Relaxed structures from a DFT study of these cases:
- the sublimation Sn3(Me)6S3(s) → Sn3(Me)6S3(g); molecular crystal, 8 formula units per primitive cell
- the sublimation 1/3 Sn3(Me)6S3(s) → SnC2H6S(g); molecular crystal, 8 formula units per primitive cell
- solid Sn3(Me)6S3; molecular crystal, 8 formula units per primitive cell
- gaseous Sn3(Me)6S3; 8 formula units per primitive cell
- gaseous SnC2H6S, the monomer of Sn3(Me)6S3; 8 formula units per primitive cell

They can include metastable forms, forms that only their symmetry keeps from distorting, and reference structures, such as a clean host or a free molecule. Many lattices were held, and may come from another functional.

The crystal (SnC2H6S), relaxed in rev-vdW-DF2 with the lattice free:
{"group": "P2_1/c", "cell": {"a": 14.918, "b": 12.789, "c": 18.906, "beta": 119.29}, "sites": [["C", "4e", 0.0263, 0.0751, 0.0856], ["C", "4e", 0.0549, 0.1248, 0.5851], ["C", "4e", 0.062, 0.7413, 0.6597], ["C", "4e", 0.1799, 0.6778, 0.3811], ["C", "4e", 0.1808, 0.118, 0.4627], ["C", "4e", 0.2374, 0.6209, 0.0797], ["C", "4e", 0.2684, 0.0363, 0.7792], ["C", "4e", 0.2909, 0.5328, 0.8184], ["C", "4e", 0.3124, 0.1766, 0.1614], ["C", "4e", 0.447, 0.0266, 0.0652], ["C", "4e", 0.4578, 0.122, 0.5312], ["C", "4e", 0.4805, 0.7467, 0.6291], ["H", "4e", 0.02, 0.5812, 0.4806], ["H", "4e", 0.0226, 0.6581, 0.9402], ["H", "4e", 0.051, 0.0475, 0.5583], ["H", "4e", 0.0685, 0.1478, 0.1118], ["H", "4e", 0.07, 0.7166, 0.6073], ["H", "4e", 0.0806, 0.0096, 0.1025], ["H", "4e", 0.0958, 0.682, 0.7077], ["H", "4e", 0.0995, 0.6827, 0.1827], ["H", "4e", 0.1038, 0.1769, 0.5723], ["H", "4e", 0.1247, 0.0651, 0.4654], ["H", "4e", 0.1329, 0.7481, 0.3537], ["H", "4e", 0.1664, 0.6381, 0.0815], ["H", "4e", 0.222, 0.6228, 0.0165], ["H", "4e", 0.2247, 0.6592, 0.3508], ["H", "4e", 0.2248, 0.0754, 0.4394], ["H", "4e", 0.2313, 0.6893, 0.4465], ["H", "4e", 0.2329, 0.1497, 0.5233], ["H", "4e", 0.2368, 0.5342, 0.7529], ["H", "4e", 0.2374, 0.1855, 0.1065], ["H", "4e", 0.2583, 0.5763, 0.8506], ["H", "4e", 0.2642, 0.5476, 0.2654], ["H", "4e", 0.2676, 0.544, 0.1063], ["H", "4e", 0.2962, 0.0485, 0.8442], ["H", "4e", 0.3021, 0.1659, 0.2147], ["H", "4e", 0.3066, 0.0484, 0.3401], ["H", "4e", 0.3195, 0.0749, 0.7607], ["H", "4e", 0.3624, 0.2442, 0.1703], ["H", "4e", 0.4019, 0.5312, 0.518], ["H", "4e", 0.4045, 0.1867, 0.5215], ["H", "4e", 0.4146, 0.0485, 0.5099], ["H", "4e", 0.4412, 0.1033, 0.0372], ["H", "4e", 0.4532, 0.7223, 0.566], ["H", "4e", 0.4669, 0.1876, 0.8291], ["H", "4e", 0.4722, 0.5027, 0.3994], ["H", "4e", 0.4811, 0.177, 0.3589], ["H", "4e", 0.4988, 0.1375, 0.4973], ["S", "4e", 0.0133, 0.5118, 0.7731], ["S", "4e", 0.1324, 0.2143, 0.2654], ["S", "4e", 0.1922, 0.0972, 0.9452], ["S", "4e", 0.2501, 0.5989, 0.6063], ["S", "4e", 0.4014, 0.7115, 0.2918], ["S", "4e", 0.4782, 0.0174, 0.719], ["Sn", "4e", 0.0785, 0.5493, 0.3685], ["Sn", "4e", 0.0994, 0.2428, 0.3783], ["Sn", "4e", 0.1194, 0.1081, 0.7148], ["Sn", "4e", 0.3498, 0.7392, 0.1487], ["Sn", "4e", 0.3828, 0.0376, 0.1454], ["Sn", "4e", 0.4317, 0.6082, 0.841]]}

A free molecule (6 C, 18 H, 3 S and 3 Sn atoms), relaxed in rev-vdW-DF2:
30
pbc="F F F"
H -3.893 0.084 -0.874
H -2.403 1.076 -1.02
H -3.459 1.237 0.436
H -3.618 -1.693 2.682
H -2.421 -3.007 2.431
H -3.824 -2.854 1.325
H 2.877 -2.755 -0.232
H 2.253 -1.471 0.857
H 3.518 -1.081 -0.372
H 2.488 -1.281 -3.914
H 0.734 -1.431 -4.27
H 1.654 -2.858 -3.691
H 2.691 2.342 2.447
H 3.164 2.827 0.782
H 3.251 1.103 1.277
H -0.65 3.789 1.958
H -1.595 3.255 0.528
H -0.162 4.312 0.309
S -0.944 -2.484 -1.029
S -0.193 -0.084 2.085
S 0.601 1.157 -1.64
C -3.064 0.547 -0.322
C -3.095 -2.301 1.932
C 2.63 -1.688 -0.15
C 1.549 -1.767 -3.617
C 2.696 2.042 1.391
C -0.592 3.494 0.902
Sn -1.932 -1.017 0.647
Sn 1.075 -1.237 -1.581
Sn 0.663 1.745 0.723

A free molecule (6 C, 18 H, 3 S and 3 Sn atoms), relaxed in rev-vdW-DF2:
30
pbc="F F F"
H -2.393 1.106 -1.014
H -3.444 1.256 0.447
H -3.891 0.127 -0.879
H -2.45 -3.021 2.385
H -3.845 -2.851 1.271
H -3.642 -1.704 2.64
H 3.506 -1.095 -0.377
H 2.861 -2.77 -0.271
H 2.237 -1.505 0.841
H 2.495 -1.241 -3.921
H 0.742 -1.36 -4.291
H 1.638 -2.81 -3.734
H 2.701 2.328 2.476
H 3.195 2.758 0.802
H 3.242 1.047 1.344
H -0.666 3.732 2.022
H -1.56 3.27 0.534
H -0.11 4.32 0.416
S -0.96 -2.463 -1.072
S -0.199 -0.117 2.082
S 0.612 1.177 -1.621
C -3.057 0.574 -0.322
C -3.117 -2.307 1.888
C 2.616 -1.704 -0.169
C 1.548 -1.72 -3.64
C 2.707 2 1.428
C -0.57 3.482 0.957
Sn -1.94 -1.015 0.624
Sn 1.068 -1.221 -1.597
Sn 0.673 1.728 0.752

A free molecule (2 C, 6 H, 1 S and 1 Sn atoms), relaxed in rev-vdW-DF2:
10
pbc="F F F"
H 2.153 0.385 -0.412
H 1.649 2.104 -0.232
H 1.048 1.118 -1.614
H -1.334 -1.472 -1.004
H -1.906 -1.762 0.678
H -0.229 -2.205 0.197
S -1.3 1.724 2.248
Sn -0.368 0.488 0.636
C 1.335 1.105 -0.553
C -1.048 -1.486 0.056

A free molecule (2 C, 6 H, 1 S and 1 Sn atoms), relaxed in rev-vdW-DF2:
10
pbc="F F F"
H 0.096 0.464 -2.183
H -0.194 2.146 -1.612
H -1.469 0.889 -1.428
H 1.032 -2.011 1.159
H -0.469 -2.016 0.163
H -0.53 -1.587 1.912
S 1.453 1.994 1.89
Sn 0.408 0.563 0.528
C -0.389 1.086 -1.418
C 0.062 -1.527 0.989
